Relaxed structures from a DFT study of CH adsorbed on Ni-terminated δ-Ni2Si(100) (axes b < a < c)

They can include metastable forms and reference structures, such as a clean host or a free molecule. Learned potentials proposed many of the starting structures, and made any amorphous part.

A slab (CHNi48Si24), relaxed in rev-vdW-DF2 with the first 32 atoms held:
74
Lattice="10.2355 0 0 -0.551 10.2207 0 0 0 22.5" pbc="T T F"
Ni 0.311 1.679 6
Ni 7.85 4.234 6
Ni 5.154 6.789 6
Ni 2.457 9.344 6
Ni 4.737 0.949 6.646
Ni 2.041 3.504 6.646
Ni 9.58 6.059 6.646
Ni 6.883 8.614 6.646
Si 9.008 0.055 6.872
Si 6.311 2.61 6.872
Si 3.615 5.165 6.872
Si 0.918 7.72 6.872
Si 2.542 1.332 7.232
Si -0.155 3.887 7.232
Si 7.384 6.443 7.232
Si 4.687 8.998 7.232
Ni 8.507 2.226 7.459
Ni 5.81 4.782 7.459
Ni 3.114 7.337 7.459
Ni 0.417 9.892 7.459
Ni 6.777 0.401 8.104
Ni 4.081 2.956 8.104
Ni 1.384 5.511 8.104
Ni 8.923 8.067 8.104
Ni 0.762 2.154 8.508
Ni 8.3 4.709 8.508
Ni 5.604 7.264 8.508
Ni 2.907 9.819 8.508
Ni 9.268 0.329 9.154
Ni 6.571 2.884 9.154
Ni 3.874 5.439 9.154
Ni 1.178 7.994 9.154
Si 9.838 6.332 9.33
Si 5.001 1.227 9.39
Si 2.3 3.778 9.351
Si 7.143 8.888 9.351
Si 8.745 2.471 9.771
Si 6.042 5.032 9.771
Si 3.338 7.58 9.779
Si 0.648 10.129 9.779
Ni 2.789 1.58 9.928
Ni 0.08 4.136 9.938
Ni 7.619 6.691 9.938
Ni 4.921 9.258 9.928
Ni 1.804 5.964 10.539
Ni 9.352 8.511 10.539
Ni 7.186 0.876 10.555
Ni 4.533 3.39 10.555
Ni 0.374 1.713 11.02
Ni 5.184 6.854 11.02
Ni 2.482 9.371 11.048
Ni 7.877 4.262 11.075
Ni 2.015 3.489 11.585
Ni 9.566 6.045 11.557
Ni 6.87 8.588 11.585
Ni 4.681 0.89 11.672
Si 6.359 2.66 12.127
Si 2.465 1.326 12.232
Ni 8.55 2.161 12.206
Ni 5.742 4.821 12.206
Ni 3.086 7.298 12.235
Si 4.685 8.92 12.232
Ni 0.38 9.862 12.235
Si -0.181 3.89 12.268
Si 3.502 5.087 12.263
Si 7.388 6.417 12.268
Si 0.856 7.655 12.257
Si 8.385 10.159 12.263
Ni 6.705 0.352 12.926
Ni 4.036 2.881 12.926
Ni 1.32 5.49 12.916
Ni 8.905 8.001 12.916
C 5.443 1.694 13.46
H 5.327 1.571 14.552

A slab (CHNi48Si24), relaxed in rev-vdW-DF2 with the first 32 atoms held:
74
Lattice="10.2355 0 0 -0.551 10.2207 0 0 0 22.5" pbc="T T F"
Ni 0.311 1.679 6
Ni 7.85 4.234 6
Ni 5.154 6.789 6
Ni 2.457 9.344 6
Ni 4.737 0.949 6.646
Ni 2.041 3.504 6.646
Ni 9.58 6.059 6.646
Ni 6.883 8.614 6.646
Si 9.008 0.055 6.872
Si 6.311 2.61 6.872
Si 3.615 5.165 6.872
Si 0.918 7.72 6.872
Si 2.542 1.332 7.232
Si -0.155 3.887 7.232
Si 7.384 6.443 7.232
Si 4.687 8.998 7.232
Ni 8.507 2.226 7.459
Ni 5.81 4.782 7.459
Ni 3.114 7.337 7.459
Ni 0.417 9.892 7.459
Ni 6.777 0.401 8.104
Ni 4.081 2.956 8.104
Ni 1.384 5.511 8.104
Ni 8.923 8.067 8.104
Ni 0.762 2.154 8.508
Ni 8.3 4.709 8.508
Ni 5.604 7.264 8.508
Ni 2.907 9.819 8.508
Ni 9.268 0.329 9.154
Ni 6.571 2.884 9.154
Ni 3.874 5.439 9.154
Ni 1.178 7.994 9.154
Si 4.997 1.224 9.318
Si 9.841 6.333 9.318
Si 2.303 3.781 9.361
Si 7.154 8.901 9.404
Si 8.743 2.444 9.794
Si 6.037 5.031 9.788
Si 3.35 7.576 9.788
Si 0.622 10.139 9.794
Ni 2.772 1.578 9.918
Ni 0.079 4.131 9.918
Ni 7.62 6.694 9.925
Ni 4.926 9.247 9.925
Ni 7.175 0.86 10.536
Ni 4.493 3.408 10.531
Ni 1.813 5.948 10.532
Ni 9.36 8.489 10.536
Ni 5.239 6.88 11.036
Ni 0.375 1.746 11.07
Ni 7.865 4.204 11.065
Ni 2.427 9.358 11.065
Ni 4.707 0.921 11.531
Ni 9.553 6.027 11.531
Ni 2.03 3.492 11.598
Ni 6.892 8.623 11.649
Si 2.567 1.294 12.243
Si 6.257 2.571 12.163
Si -0.194 3.91 12.243
Ni 5.744 4.781 12.209
Si 7.379 6.386 12.239
Ni 3.116 7.271 12.209
Si 0.882 7.664 12.163
Si 4.631 8.99 12.239
Ni 8.514 2.13 12.266
Ni 0.321 9.894 12.265
Si 3.517 5.062 12.367
Ni 6.635 0.409 12.932
C 10.069 1.174 12.95
Ni 4.074 2.888 12.902
Ni 1.317 5.501 12.902
Ni 8.938 7.925 12.932
Si 8.221 10.026 12.89
H 0.248 1.612 13.869

A slab (CHNi48Si24), relaxed in rev-vdW-DF2 with the first 32 atoms held:
74
Lattice="10.2355 0 0 -0.551 10.2207 0 0 0 22.5" pbc="T T F"
Ni 0.311 1.679 6
Ni 7.85 4.234 6
Ni 5.154 6.789 6
Ni 2.457 9.344 6
Ni 4.737 0.949 6.646
Ni 2.041 3.504 6.646
Ni 9.58 6.059 6.646
Ni 6.883 8.614 6.646
Si 9.008 0.055 6.872
Si 6.311 2.61 6.872
Si 3.615 5.165 6.872
Si 0.918 7.72 6.872
Si 2.542 1.332 7.232
Si -0.155 3.887 7.232
Si 7.384 6.443 7.232
Si 4.687 8.998 7.232
Ni 8.507 2.226 7.459
Ni 5.81 4.782 7.459
Ni 3.114 7.337 7.459
Ni 0.417 9.892 7.459
Ni 6.777 0.401 8.104
Ni 4.081 2.956 8.104
Ni 1.384 5.511 8.104
Ni 8.923 8.067 8.104
Ni 0.762 2.154 8.508
Ni 8.3 4.709 8.508
Ni 5.604 7.264 8.508
Ni 2.907 9.819 8.508
Ni 9.268 0.329 9.154
Ni 6.571 2.884 9.154
Ni 3.874 5.439 9.154
Ni 1.178 7.994 9.154
Si 4.996 1.219 9.326
Si 7.145 8.88 9.338
Si 2.301 3.787 9.368
Si 9.835 6.336 9.353
Si 8.753 2.466 9.783
Si 6.046 5.031 9.757
Si 3.346 7.578 9.793
Si 0.641 10.15 9.778
Ni 2.791 1.609 9.918
Ni 0.082 4.137 9.935
Ni 7.61 6.686 9.943
Ni 4.922 9.235 9.923
Ni 7.223 0.813 10.525
Ni 1.789 5.964 10.54
Ni 9.338 8.522 10.542
Ni 4.526 3.465 10.582
Ni 2.482 9.438 11.003
Ni 0.41 1.762 11.051
Ni 7.819 4.239 11.058
Ni 5.138 6.703 11.107
Ni 4.719 0.915 11.546
Ni 2.099 3.52 11.624
Ni 9.51 6.001 11.574
Ni 6.821 8.549 11.563
Si 6.303 2.495 12.084
Si 2.557 1.315 12.248
Ni 8.532 2.162 12.204
Ni 2.997 7.4 12.188
Si 0.764 7.658 12.23
Ni 0.386 9.885 12.214
Si -0.159 3.86 12.258
Si 3.519 5.221 12.311
Si 7.336 6.392 12.275
Si 4.661 8.964 12.261
Si 8.373 10.16 12.256
Ni 5.825 4.681 12.505
Ni 6.739 0.344 12.877
Ni 1.286 5.519 12.905
Ni 8.839 8.005 12.901
Ni 4.164 2.864 12.989
C 4.403 4.554 13.777
H 4.438 4.8 14.845
